Relaxed point defects in Al3In2Cu5O10 (C2/m)

Each is one defect in a periodic cell, named by the atoms that it adds and removes. Nearby atoms may have rearranged, and its site needn't be the most stable one. Unless it was free, the lattice is the bulk crystal's, which may come from another functional.

One interstitial Al atom (Al13Cu20In8O40, charge +2, atomic moments summing to 0.9 μB), loosely relaxed in r2SCAN:
81
Lattice="-4.3988 -7.5484 5.6953 4.3988 -7.5484 -5.6953 10.5447 0 -0.012" pbc="T T T"
Al 4.386 -7.568 -5.677
Al 9.665 -7.564 -5.644
O 6.007 -7.56 -4.604
O 11.262 -7.543 -4.646
Cu 6.159 -10.793 -2.792
Cu 11.422 -10.724 -2.806
Cu 3.579 -9.051 -2.786
Cu 8.841 -9.111 -2.801
Cu 11.409 -7.533 -2.817
In 5.263 -6.246 -2.813
Cu 8.756 -6.025 -2.791
Cu 2.829 -5.911 -2.78
Cu 11.409 -4.349 -2.813
Cu 6.323 -4.019 -2.757
Cu 6.491 -8.374 -2.749
O 5.956 -13.581 -0.965
O 3.619 -11.86 -0.953
O 8.886 -11.863 -0.966
O 8.599 -9.014 -0.969
O 1.077 -7.514 -0.983
O 1.003 -4.352 -0.956
O 8.864 -3.219 -0.956
O 5.989 -1.546 -0.959
O 11.259 -1.521 -0.961
O 11.25 -13.574 -0.929
O 0.978 -10.706 -0.942
O 6.242 -10.717 -0.948
O 3.387 -9.013 -0.939
O 6.197 -7.404 -0.921
O 3.52 -6.029 -0.913
O 8.589 -6.032 -0.937
O 6.16 -4.496 -0.89
O 3.632 -3.235 -0.93
In 2.654 -13.513 -0.006
In 7.883 -13.517 -0.036
Al -0.014 -12.047 0.034
Al 2.65 -10.51 0.03
Al 7.906 -10.526 0.041
In -0.003 -5.967 0.044
In 2.644 -1.597 0.008
Al 5.263 -12.077 0.054
In 0.004 -9.069 0.071
In 5.269 -9.066 0.104
Al 2.7 -7.502 0.056
Al 7.855 -7.5 0.056
Al 2.701 -4.579 0.069
Al 7.863 -4.571 0.065
Al 5.277 -3.068 0.063
Al -0.002 -3.019 0.058
In 7.909 -1.576 0.052
Al 5.286 -5.967 0.169
O 6.93 -11.886 1.034
O 9.571 -10.72 1.043
O 7.194 -9.034 1.038
O 4.353 -7.357 1.035
O 1.935 -6.04 1.035
O 6.986 -6.03 1.027
O 4.412 -4.525 1.017
O 9.548 -4.358 1.043
O 6.933 -3.209 1.036
O 4.563 -1.559 1.049
O -0.76 -13.575 1.066
O 4.541 -13.589 1.055
O 1.681 -11.852 1.053
O 4.299 -10.722 1.059
O 1.963 -9.001 1.055
O 9.467 -7.51 1.061
O 1.689 -3.236 1.056
O -0.702 -1.509 1.057
Cu -0.884 -10.733 2.91
Cu 4.399 -10.706 2.901
Cu 1.777 -9.006 2.898
Cu 7.025 -9.045 2.887
Cu -0.891 -7.535 2.896
Cu 4.457 -7.446 2.873
Cu 1.74 -6.043 2.883
Cu 6.916 -6.019 2.896
Cu 4.461 -4.452 2.878
Cu -0.888 -4.368 2.898
O -0.719 -7.566 4.725
O 4.543 -7.557 4.707

One interstitial In atom (Al12Cu20In9O40, charge +3), loosely relaxed in r2SCAN:
81
Lattice="-4.3988 -7.5484 5.6953 4.3988 -7.5484 -5.6953 10.5447 0 -0.012" pbc="T T T"
O 6.014 -7.556 -4.704
O 11.246 -7.585 -4.66
Cu 6.125 -10.709 -2.872
Cu 11.413 -10.685 -2.865
Cu 8.813 -9.051 -2.875
Cu 3.53 -9.028 -2.871
Cu 6.136 -7.556 -2.874
Cu 8.788 -6.036 -2.892
Cu 6.138 -4.376 -2.869
Cu 11.379 -7.612 -2.836
Cu 3.586 -6.049 -2.81
Cu 11.408 -4.341 -2.844
O 11.258 -1.501 -1.053
O 6.078 -13.605 -1.03
O 11.258 -13.588 -1.035
O 3.621 -11.89 -1.031
O 8.865 -11.946 -1.005
O 6.257 -10.77 -1.035
O 0.972 -10.739 -1.012
O 8.629 -9.07 -1.035
O 3.357 -9.046 -1.017
O 1.025 -7.558 -1.009
O 6.294 -7.558 -1.045
O 3.338 -6.053 -0.961
O 8.589 -6.038 -1.047
O 0.978 -4.347 -0.995
O 6.239 -4.33 -1.023
O 3.62 -3.217 -1.006
O 8.883 -3.197 -1.03
O 6.011 -1.492 -1.029
In 5.277 -9.13 -0.06
In 10.505 -5.978 -0.094
In 2.645 -13.527 -0.008
Al 0.026 -12.098 -0.013
Al 5.28 -12.084 -0.016
Al 2.635 -10.55 -0.014
Al 7.903 -10.546 -0.034
In -0.013 -9.127 0.03
Al 2.62 -7.577 -0.048
Al 7.896 -7.548 -0.038
In 5.285 -5.977 -0.046
Al 2.622 -4.531 -0.015
Al 7.89 -4.549 -0.026
Al 5.278 -2.994 -0.03
Al 10.542 -2.997 -0.021
In 2.645 -1.566 -0.021
In 7.912 -1.581 0.012
In 7.933 -13.511 0.303
O -0.65 -13.598 1.029
O 4.585 -13.584 0.953
O 1.669 -11.887 0.981
O 6.901 -11.846 1.009
O 9.553 -10.781 0.973
O 4.292 -10.746 0.974
O 7.197 -9.059 0.964
O 1.934 -9.048 1.002
O 9.489 -7.537 0.986
O 7.178 -6.045 0.975
O 4.29 -4.353 1.02
O 9.549 -4.341 0.968
O 1.654 -3.196 0.985
O 6.915 -3.208 0.989
O -0.709 -1.49 0.971
O 4.562 -1.516 0.972
O 4.223 -7.535 1.089
O 1.899 -6.043 1.054
Cu -0.895 -10.781 2.837
Cu 4.384 -10.768 2.821
Cu 1.819 -9.067 2.84
Cu 7.141 -9.116 2.81
Cu 4.87 -8.316 2.837
Cu -0.936 -7.528 2.822
Cu 7.037 -6.043 2.818
Cu 0.926 -5.795 2.808
Cu -0.974 -4.307 2.825
In 3.282 -6.447 2.906
Cu 4.483 -4.217 2.853
O -0.705 -7.538 4.637
O 4.499 -7.496 4.647
Al 0.88 -7.558 5.675
Al -4.376 -7.538 5.68

One interstitial In atom (Al12Cu20In9O40, charge +1), loosely relaxed in r2SCAN:
81
Lattice="-4.3988 -7.5484 5.6953 4.3988 -7.5484 -5.6953 10.5447 0 -0.012" pbc="T T T"
Al 4.406 -7.554 -5.686
O 5.992 -7.532 -4.686
O 11.264 -7.515 -4.705
Cu 6.159 -10.763 -2.855
Cu 11.491 -10.693 -2.851
Cu 3.52 -9.085 -2.854
Cu 6.186 -7.532 -2.871
Cu 11.429 -7.523 -2.884
Cu 3.462 -6.025 -2.871
Cu 8.716 -6.046 -2.853
Cu 6.174 -4.353 -2.866
Cu 11.452 -4.386 -2.88
Cu 8.795 -8.932 -2.847
O 5.883 -13.576 -0.986
O 11.243 -13.578 -1.019
O 3.606 -11.873 -1.008
O 8.935 -11.796 -0.98
O 6.265 -10.767 -1.013
O 0.993 -10.729 -0.993
O 3.342 -9.064 -1.019
O 8.629 -9.016 -1.002
O 1.029 -7.564 -1.046
O 6.33 -7.561 -1.049
O 3.332 -6.035 -1.013
O 8.59 -6.031 -1.011
O 0.977 -4.335 -1.024
O 6.268 -4.312 -1.023
O 3.615 -3.181 -0.998
O 8.89 -3.208 -1.005
O 5.994 -1.492 -1.005
O 11.289 -1.524 -1.013
In 7.909 -13.522 -0.073
In 5.281 -9.14 -0.081
Al 2.624 -7.573 -0.058
In 5.291 -5.971 -0.126
In 10.519 -5.978 -0.104
Al 2.62 -4.524 -0.055
Al 5.258 -15.083 -0.002
In 2.624 -13.518 -0.039
Al 0.001 -12.078 0.018
Al 5.264 -12.102 0.017
Al 2.631 -10.547 0.002
Al 7.919 -10.541 0.008
In -0.003 -9.11 0.016
Al 7.902 -7.54 0.004
Al 7.905 -4.542 0
Al 0.003 -3.006 -0.005
Al 5.284 -2.98 -0.038
In 2.635 -1.566 0.04
In 7.912 -1.569 0.037
O -0.737 -13.585 0.983
O 4.51 -13.59 1.015
O 1.659 -11.891 0.991
O 6.937 -11.906 0.977
O 4.297 -10.747 0.994
O 9.58 -10.718 1.024
O 7.189 -9.058 0.988
O 1.932 -9.04 0.995
O 4.258 -7.564 0.969
O 9.499 -7.525 1.005
O 1.875 -6.043 0.969
O 7.161 -6.038 0.983
O 9.569 -4.362 0.979
O 4.321 -4.342 0.967
O 1.666 -3.226 0.994
O 6.934 -3.203 1
O -0.684 -1.539 1.013
O 4.567 -1.493 1.003
In 3.569 -6.108 2.652
Cu 4.39 -10.775 2.842
Cu 1.78 -9.054 2.844
Cu 7.085 -9.111 2.838
Cu 4.71 -8.317 2.824
Cu -0.928 -7.559 2.845
Cu 1.073 -5.984 2.815
Cu 6.992 -6.021 2.83
Cu -0.895 -4.355 2.838
Cu 4.658 -3.851 2.836
Cu -0.877 -10.683 2.863
O -0.746 -7.565 4.669
O 4.597 -7.646 4.68

One interstitial In atom (Al12Cu20In9O40, charge +2, atomic moments summing to 0.9 μB), loosely relaxed in r2SCAN:
81
Lattice="-4.3988 -7.5484 5.6953 4.3988 -7.5484 -5.6953 10.5447 0 -0.012" pbc="T T T"
Al 9.661 -7.55 -5.698
O 11.251 -7.559 -4.679
O 5.998 -7.548 -4.695
Cu 6.143 -10.75 -2.86
Cu 11.441 -10.691 -2.858
Cu 3.513 -9.064 -2.867
Cu 8.806 -9.013 -2.855
Cu 11.401 -7.582 -2.858
Cu 6.163 -7.537 -2.874
Cu 8.734 -6.048 -2.864
Cu 6.158 -4.372 -2.867
Cu 11.428 -4.363 -2.857
Cu 3.525 -6.039 -2.84
O 5.965 -13.586 -0.983
O 11.247 -13.586 -1.026
O 3.612 -11.888 -1.018
O 8.9 -11.874 -0.985
O 6.263 -10.778 -1.02
O 0.976 -10.739 -1.002
O 3.345 -9.064 -1.023
O 8.628 -9.052 -1.013
O 1.022 -7.566 -1.027
O 6.315 -7.566 -1.049
O 3.331 -6.047 -0.988
O 8.585 -6.04 -1.02
O 0.973 -4.343 -1.006
O 6.253 -4.323 -1.022
O 3.613 -3.203 -0.999
O 8.885 -3.209 -1.016
O 5.995 -1.495 -1.014
O 11.272 -1.517 -1.03
In 5.277 -9.144 -0.081
Al 2.618 -7.583 -0.062
In 5.286 -5.979 -0.097
In 10.509 -5.983 -0.097
In 2.629 -13.526 -0.025
Al 0.011 -12.091 0.008
Al 5.266 -12.099 0.01
Al 2.63 -10.554 -0.006
Al 7.91 -10.546 -0.006
In -0.009 -9.124 0.027
Al 7.896 -7.551 -0.012
Al 2.616 -4.531 -0.038
Al 7.894 -4.549 -0.008
Al 5.278 -2.988 -0.035
Al 10.542 -3.007 -0.016
In 2.637 -1.572 0.017
In 7.907 -1.578 0.014
Al 0.01 -0.002 -0.002
In 7.916 -13.521 0.119
O -0.696 -13.593 1.009
O 4.533 -13.594 0.996
O 1.662 -11.892 0.986
O 6.917 -11.879 1.001
O 9.564 -10.751 1.003
O 4.292 -10.749 0.985
O 7.187 -9.062 0.979
O 1.932 -9.048 0.995
O 4.245 -7.564 1.012
O 9.491 -7.536 1
O 1.877 -6.047 1.001
O 7.163 -6.046 0.982
O 4.308 -4.351 0.991
O 9.558 -4.358 0.976
O 1.659 -3.218 0.994
O 6.922 -3.208 0.994
O -0.702 -1.521 0.99
O 4.56 -1.512 0.993
In 3.454 -6.269 2.714
Cu 4.384 -10.78 2.832
Cu 1.791 -9.061 2.841
Cu 7.109 -9.121 2.827
Cu 4.784 -8.33 2.849
Cu -0.931 -7.558 2.837
Cu 7.003 -6.033 2.826
Cu 1.022 -5.925 2.845
Cu -0.921 -4.345 2.833
Cu 4.57 -4.049 2.849
Cu -0.89 -10.733 2.853
O -0.73 -7.558 4.658
O 4.552 -7.569 4.67

O in place of one Cu atom (Al12Cu19In8O41, charge -1), loosely relaxed in r2SCAN:
80
Lattice="-4.3988 -7.5484 5.6953 4.3988 -7.5484 -5.6953 10.5447 0 -0.012" pbc="T T T"
Al 9.677 -7.544 -5.696
O 6.01 -7.588 -4.707
O 11.275 -7.546 -4.68
Cu 6.123 -10.683 -2.857
Cu 11.423 -10.704 -2.86
Cu 3.509 -9.054 -2.854
Cu 8.794 -9.035 -2.853
Cu 6.166 -7.598 -2.874
Cu 8.803 -6.025 -2.853
Cu 3.518 -5.816 -2.857
Cu 6.083 -4.335 -2.854
Cu 11.538 -4.3 -2.863
Cu 11.429 -7.563 -2.85
O 6.006 -13.577 -0.997
O 11.287 -13.594 -1.026
O 3.607 -11.9 -0.997
O 8.889 -11.891 -1.01
O 0.966 -10.734 -0.997
O 6.235 -10.737 -1.015
O 3.346 -9.054 -1.005
O 8.64 -9.061 -0.999
O 1.035 -7.557 -1.007
O 6.318 -7.558 -1.04
O 3.338 -6.025 -1
O 8.621 -6.039 -1.011
O 0.981 -4.326 -0.989
O 6.255 -4.332 -1.007
O 8.886 -3.201 -1.005
O 5.986 -1.491 -1.002
O 11.23 -1.499 -1.03
O 3.63 -3.221 -0.881
In 5.266 -5.972 -0.058
In 2.65 -1.593 -0.119
In 2.645 -13.532 0.045
In 7.921 -13.518 0.032
Al 5.276 -12.092 -0.007
Al 10.565 -12.125 -0.048
Al 2.636 -10.549 -0.008
Al 7.873 -10.548 -0.039
In 5.262 -9.109 0
Al 2.638 -7.526 -0.013
Al 7.908 -7.544 -0.014
In 10.553 -5.957 -0.041
Al 2.656 -4.512 0.007
Al 7.898 -4.54 -0.013
Al 0.001 -2.997 0.006
Al 5.237 -3.002 0.002
In 7.902 -1.567 -0.03
Al 0.003 -0.004 -0.002
In 0.004 -9.111 0.054
O 9.543 -10.802 0.93
O -0.685 -13.582 0.976
O 4.576 -13.577 0.998
O 1.648 -11.886 0.983
O 6.93 -11.874 0.974
O 4.293 -10.749 0.986
O 1.931 -9.053 1
O 7.193 -9.054 0.974
O 4.232 -7.541 0.999
O 9.502 -7.53 1.003
O 1.912 -6.034 0.998
O 7.184 -6.045 0.972
O 4.333 -4.405 1.045
O 9.553 -4.35 0.986
O 1.63 -3.18 1.008
O 6.926 -3.193 0.988
O -0.729 -1.503 0.993
O 4.56 -1.472 1.003
O -1.002 -10.945 2.458
Cu 4.406 -10.727 2.838
Cu 6.981 -9.061 2.817
Cu 4.391 -7.536 2.834
Cu -0.877 -7.442 2.841
Cu 1.753 -6.035 2.847
Cu 7.05 -6.045 2.822
Cu -0.898 -4.394 2.848
Cu 1.793 -9.046 2.851
Cu 4.423 -4.42 2.859
O -0.708 -7.505 4.667
O 4.546 -7.53 4.669

O in place of one Cu atom (Al12Cu19In8O41, charge -3), loosely relaxed in r2SCAN:
80
Lattice="-4.3988 -7.5484 5.6953 4.3988 -7.5484 -5.6953 10.5447 0 -0.012" pbc="T T T"
O 6.074 -7.605 -4.72
O 11.222 -7.568 -4.615
O 12.585 -5.492 -2.979
Cu 11.453 -10.637 -2.866
Cu 6.084 -10.549 -2.87
Cu 3.519 -9.014 -2.85
Cu 8.83 -9.025 -2.869
Cu 6.195 -7.543 -2.862
Cu 6.221 -4.414 -2.852
Cu 10.967 -4.148 -2.905
Cu 11.401 -7.608 -2.771
Cu 3.956 -6.403 -2.848
Cu 8.834 -5.965 -2.841
Al 2.602 -4.652 -1.506
O 11.336 -13.547 -1.061
O 6.257 -10.664 -1.068
O 3.669 -3.271 -1.137
O 11.227 -1.436 -1.054
O 3.626 -11.903 -1.02
O 1 -10.717 -0.997
O 3.366 -9.044 -0.995
O 8.65 -8.995 -1.015
O 6.331 -7.448 -1.006
O 3.465 -6.165 -0.96
O 8.714 -5.978 -0.994
O 6.292 -4.347 -1.006
O 0.883 -4.218 -1.022
O 8.873 -3.118 -1.019
O 5.986 -1.49 -1.007
O 6.066 -13.567 -0.9
O 8.852 -11.952 -0.925
O 1.041 -7.557 -0.929
Al 5.288 -12.051 -0.066
In 2.661 -1.72 -0.061
Al 5.282 -15.068 0.011
In 2.651 -13.548 0.023
Al 0.013 -12.045 0.022
Al 2.653 -10.546 -0.015
Al 7.953 -10.509 -0.006
In 5.305 -9.071 -0.034
Al 7.945 -7.476 -0.027
Al 7.935 -4.49 -0.024
Al 5.29 -3.009 -0.015
Al -0.024 -2.911 0.035
In 7.903 -1.472 -0.047
In 0.004 -9.102 0.126
Al 2.645 -7.567 0.089
In 0.12 -5.899 0.122
In 5.245 -5.905 0.16
In 7.978 -13.419 0.513
O 6.799 -11.695 0.934
O 4.285 -10.707 0.948
O -0.464 -13.595 0.987
O 4.556 -13.548 1.004
O 1.713 -11.884 0.991
O 9.579 -10.72 0.962
O 1.972 -9.119 1.024
O 7.213 -8.971 0.967
O 9.5 -7.479 1.033
O 7.245 -5.983 0.978
O 9.554 -4.286 0.981
O 7.014 -3.125 0.967
O 4.554 -1.49 0.962
O -0.762 -1.412 0.989
O 4.275 -7.582 1.087
O 4.566 -4.227 1.133
O 1.461 -2.981 1.06
O 1.86 -6.317 1.168
Cu 4.338 -10.635 2.813
Cu 6.942 -8.983 2.799
Cu 7.132 -5.972 2.817
Cu -0.907 -4.337 2.837
Cu 1.868 -9.064 2.865
Cu -0.893 -7.431 2.868
Cu 4.352 -7.447 2.928
Cu 4.47 -4.375 2.931
Cu 1.847 -6.145 2.967
O -0.705 -7.554 4.682
O 4.518 -7.388 4.76
Al -4.353 -7.502 5.657

O in place of one Cu atom (Al12Cu19In8O41, charge -2, atomic moments summing to 1 μB), loosely relaxed in r2SCAN:
80
Lattice="-4.3988 -7.5484 5.6953 4.3988 -7.5484 -5.6953 10.5447 0 -0.012" pbc="T T T"
O 6.049 -7.587 -4.696
O 11.243 -7.548 -4.613
O 12.699 -5.279 -2.979
Cu 11.462 -10.657 -2.867
Cu 6.093 -10.595 -2.869
Cu 3.513 -9.028 -2.855
Cu 8.834 -9.027 -2.859
Cu 6.152 -7.527 -2.85
Cu 3.835 -6.388 -2.872
Cu 11.029 -4.219 -2.909
Cu 11.373 -7.664 -2.777
Cu 8.836 -5.98 -2.839
Cu 6.23 -4.387 -2.848
Al 2.636 -4.594 -1.401
O 6.261 -10.679 -1.058
O 3.694 -3.222 -1.1
O 11.325 -13.548 -1.046
O 3.623 -11.898 -1.013
O 1.002 -10.719 -0.998
O 3.365 -9.047 -1.001
O 8.64 -8.992 -1.014
O 6.318 -7.444 -1.011
O 3.465 -6.161 -0.986
O 8.714 -5.985 -0.995
O 6.295 -4.345 -1.006
O 0.88 -4.232 -1.028
O 8.89 -3.13 -1.034
O 5.995 -1.478 -1.002
O 11.245 -1.444 -1.049
O 6.056 -13.572 -0.916
O 8.849 -11.948 -0.936
O 1.041 -7.551 -0.948
Al 5.279 -12.059 -0.071
Al 5.282 -15.068 0.012
In 2.647 -13.544 0.024
Al 0.007 -12.038 0.025
Al 2.648 -10.547 -0.014
Al 7.955 -10.507 -0.003
In 5.302 -9.074 -0.043
Al 7.942 -7.479 -0.025
Al 7.935 -4.497 -0.024
Al 5.297 -2.998 -0.007
Al -0.021 -2.916 0.04
In 2.669 -1.692 -0.015
In 7.907 -1.484 -0.049
In 0.002 -9.101 0.118
Al 2.642 -7.572 0.082
In 0.106 -5.912 0.14
In 5.252 -5.907 0.171
In 7.964 -13.429 0.407
O 6.795 -11.73 0.943
O -0.512 -13.615 0.981
O 4.557 -13.551 1.008
O 1.702 -11.885 1
O 4.293 -10.714 0.958
O 9.577 -10.717 0.953
O 1.969 -9.114 1.023
O 7.202 -8.983 0.971
O 9.498 -7.491 1.04
O 7.247 -5.99 0.983
O 9.554 -4.287 0.981
O 7.02 -3.127 0.966
O 4.573 -1.477 0.983
O -0.759 -1.419 0.986
O 4.27 -7.583 1.07
O 1.873 -6.299 1.144
O 4.561 -4.229 1.126
O 1.472 -3.003 1.056
Cu 4.366 -10.662 2.811
Cu 6.966 -8.961 2.805
Cu 7.132 -5.977 2.826
Cu -0.912 -4.338 2.84
Cu 1.853 -9.047 2.865
Cu 4.349 -7.468 2.907
Cu -0.903 -7.447 2.877
Cu 1.841 -6.136 2.946
Cu 4.464 -4.374 2.922
O -0.714 -7.552 4.694
O 4.522 -7.413 4.734
Al -4.358 -7.51 5.644

O in place of one Al atom (Al11Cu20In8O41, charge -1), loosely relaxed in r2SCAN:
80
Lattice="-4.3988 -7.5484 5.6953 4.3988 -7.5484 -5.6953 10.5447 0 -0.012" pbc="T T T"
O 11.235 -7.563 -4.718
O 6.306 -7.563 -4.538
O 3.575 -7.973 -4.241
Cu 6.162 -10.778 -2.875
Cu 11.469 -10.679 -2.888
Cu 8.754 -9.033 -2.898
Cu 11.383 -7.54 -2.899
Cu 8.796 -6.054 -2.884
Cu 11.475 -4.436 -2.907
Cu 6.154 -4.325 -2.859
Cu 3.411 -9.398 -2.76
Cu 6.405 -7.571 -2.786
Cu 3.495 -5.801 -2.828
O 11.317 -13.29 -1.104
O 1.075 -7.539 -1.064
O 11.311 -1.792 -1.102
O 6.02 -13.585 -1.017
O 3.615 -11.902 -1.007
O 8.888 -11.826 -1.039
O 6.246 -10.741 -1.028
O 1.014 -10.64 -1.025
O 3.369 -9.071 -0.971
O 8.619 -9.02 -1.044
O 6.323 -7.546 -0.973
O 8.628 -6.058 -1.028
O 3.377 -6.04 -1.006
O 1.008 -4.474 -1.042
O 6.251 -4.344 -1.016
O 8.899 -3.263 -1.034
O 3.608 -3.209 -1.019
O 5.955 -1.518 -1.04
In 10.554 -9.076 -0.064
Al 10.6 -3.108 -0.12
In 7.934 -1.543 -0.104
In 2.526 -13.556 -0.003
In 8.053 -13.586 -0.001
Al 5.292 -12.132 -0.03
Al 10.56 -12.018 -0.043
Al 2.65 -10.552 0.013
Al 7.922 -10.554 -0.037
In 5.293 -9.134 0.008
Al 2.651 -7.544 -0.024
Al 7.915 -7.548 -0.006
In 0.011 -6.017 -0.008
In 5.288 -5.969 -0.002
Al 2.653 -4.556 -0.012
Al 7.92 -4.546 -0.029
Al 5.259 -2.977 -0.026
In 2.547 -1.538 -0.032
O 6.954 -11.908 0.949
O 4.549 -13.574 0.962
O 1.678 -11.808 1.002
O 4.317 -10.755 0.984
O 9.568 -10.612 0.959
O 7.207 -9.065 0.981
O 1.925 -9.016 0.99
O 4.241 -7.549 0.958
O 9.501 -7.545 0.995
O 1.936 -6.068 0.989
O 7.21 -6.021 0.983
O 9.582 -4.417 0.97
O 4.309 -4.347 0.98
O 1.664 -3.281 0.977
O 6.951 -3.184 0.957
O 4.55 -1.523 0.956
O -0.763 -13.193 1.11
O -0.836 -1.933 1.137
Cu 4.413 -10.777 2.822
Cu -0.906 -10.686 2.823
Cu 7.075 -9.219 2.813
Cu 1.738 -9.025 2.824
Cu 4.246 -7.57 2.772
Cu -0.86 -7.543 2.829
Cu 1.782 -6.058 2.84
Cu 7.063 -5.856 2.817
Cu -0.899 -4.415 2.845
Cu 4.394 -4.336 2.825
O 4.373 -7.575 4.53
O -0.724 -7.533 4.639
Al 0.858 -7.534 5.666

O in place of one Al atom (Al11Cu20In8O41, charge -3), loosely relaxed in r2SCAN:
80
Lattice="-4.3988 -7.5484 5.6953 4.3988 -7.5484 -5.6953 10.5447 0 -0.012" pbc="T T T"
O 6.04 -7.636 -4.66
O 11.261 -7.506 -4.689
O 3.597 -6.453 -4.534
Cu 8.631 -8.991 -2.852
Cu 6.218 -7.586 -2.851
Cu 8.755 -6.031 -2.858
Cu 11.669 -10.852 -2.802
Cu 6.166 -10.726 -2.843
Cu 3.532 -9.104 -2.81
Cu 11.395 -7.572 -2.832
Cu 3.453 -6.251 -2.76
Cu 6.296 -4.358 -2.754
Cu 11.39 -4.424 -2.821
O 10.418 -9.514 -2.522
O 6.054 -13.59 -0.965
O 3.728 -11.931 -0.982
O 8.648 -11.776 -1.044
O 1.337 -10.898 -1.011
O 6.187 -10.73 -0.989
O 3.381 -9.031 -0.963
O 8.411 -8.998 -1.01
O 1.055 -7.588 -0.964
O 6.268 -7.474 -1.019
O 8.611 -6.04 -1.001
O 0.954 -4.426 -0.955
O 3.618 -3.24 -0.998
O 8.866 -3.234 -0.96
O 11.221 -1.653 -0.983
O 5.985 -1.54 -0.967
O 3.333 -6.056 -0.928
O 6.228 -4.358 -0.924
In 10.522 -9.445 -0.28
In 2.632 -1.555 -0.122
Al 5.273 -15.053 0.002
In 2.478 -13.445 -0.033
In 8.088 -13.447 0.035
Al 5.294 -12.123 0.027
Al 7.838 -10.524 0.035
In 5.264 -9.091 -0.041
Al 7.891 -7.559 0.021
In -0.009 -6.096 0.032
Al 2.616 -4.563 0.023
Al 7.911 -4.568 0.005
Al -0.004 -3.086 0.036
Al 5.261 -3.001 0.042
Al -0.001 -0.094 0.042
Al 2.722 -10.569 0.103
Al 2.596 -7.588 0.06
In 5.24 -5.974 0.065
In 7.896 -1.559 0.079
O 4.516 -13.605 0.993
O 6.89 -11.905 1.034
O 4.392 -10.706 1.029
O 1.897 -9.075 1.016
O 7.07 -8.98 1.031
O 9.5 -7.642 0.963
O 7.196 -6.048 1.001
O 9.579 -4.431 1.018
O 4.276 -4.338 1.022
O 6.978 -3.253 1.034
O 1.68 -3.22 0.999
O -0.706 -1.656 1.042
O 4.495 -1.491 0.971
O 9.331 -10.502 1.074
O 4.208 -7.554 1.059
O 1.911 -6.043 1.052
O 1.999 -11.853 1.175
Cu -0.847 -7.626 2.804
Cu 7.054 -6.213 2.825
Cu 4.435 -10.714 2.879
Cu -0.946 -10.613 2.853
Cu 1.704 -9.104 2.859
Cu 6.923 -9.098 2.865
Cu 4.376 -7.637 2.877
Cu 1.779 -6.016 2.895
Cu -0.83 -4.407 2.879
Cu 4.232 -4.345 2.865
O -0.7 -7.504 4.64
O 6.955 -6.466 4.588
O 4.531 -7.631 4.689

O in place of one Al atom (Al11Cu20In8O41, charge -5), loosely relaxed in r2SCAN:
80
Lattice="-4.3988 -7.5484 5.6953 4.3988 -7.5484 -5.6953 10.5447 0 -0.012" pbc="T T T"
O 6.025 -7.623 -4.671
O 11.264 -7.482 -4.706
O 3.593 -6.447 -4.543
Cu 8.559 -9.048 -2.879
Cu 8.774 -6.069 -2.859
Cu 11.674 -10.849 -2.828
Cu 6.207 -10.661 -2.838
Cu 3.507 -9.137 -2.795
Cu 6.241 -7.655 -2.844
Cu 11.413 -7.495 -2.822
Cu 3.434 -6.249 -2.76
Cu 11.398 -4.512 -2.823
Cu 6.299 -4.403 -2.74
O 10.482 -9.264 -2.504
O 8.634 -11.792 -1.05
O 6.044 -13.592 -0.966
O 3.739 -11.94 -0.963
O 1.358 -10.932 -0.996
O 6.176 -10.744 -0.97
O 8.336 -9.034 -0.995
O 6.249 -7.472 -0.998
O 8.615 -6.047 -1.001
O 0.961 -4.427 -0.955
O 3.608 -3.236 -1.022
O 8.867 -3.228 -0.956
O 11.223 -1.662 -0.97
O 6.005 -1.535 -0.983
O 3.384 -9.028 -0.944
O 1.11 -7.51 -0.936
O 3.361 -6.042 -0.917
O 6.217 -4.375 -0.928
In 10.524 -9.446 -0.402
In 2.452 -13.429 -0.058
In 2.634 -1.549 -0.09
Al 5.267 -15.061 -0.001
In 8.082 -13.458 0.026
Al 5.289 -12.132 0.032
Al 7.843 -10.523 0.032
In 5.266 -9.095 -0.041
Al 7.883 -7.581 0.012
Al 2.622 -4.558 0.015
Al 7.915 -4.571 0.008
Al -0.002 -3.094 0.038
Al 5.266 -2.996 0.021
Al -0.003 -0.101 0.05
Al 2.704 -10.583 0.108
Al 2.609 -7.58 0.078
In -0.007 -6.098 0.056
In 5.247 -5.979 0.095
In 7.89 -1.567 0.148
O 9.494 -7.658 0.95
O 4.501 -1.506 0.919
O 4.514 -13.616 0.988
O 6.893 -11.913 1.033
O 4.391 -10.704 1.04
O 9.359 -10.501 1.039
O 1.895 -9.071 1.016
O 7.207 -6.057 0.989
O 9.59 -4.438 0.999
O 4.277 -4.323 1.009
O 6.96 -3.267 0.995
O 1.681 -3.221 0.991
O 7.054 -8.99 1.062
O 4.21 -7.557 1.078
O 1.934 -6.021 1.069
O -0.695 -1.66 1.053
O 2.026 -11.874 1.205
Cu -0.945 -10.619 2.825
Cu -0.861 -7.627 2.793
Cu 7.06 -6.173 2.821
Cu 4.429 -10.708 2.888
Cu 1.723 -9.103 2.852
Cu 6.908 -9.103 2.885
Cu 4.377 -7.677 2.895
Cu 1.775 -5.983 2.901
Cu -0.895 -4.386 2.889
Cu 4.247 -4.293 2.854
O -0.711 -7.499 4.629
O 6.93 -6.485 4.578
O 4.524 -7.662 4.706
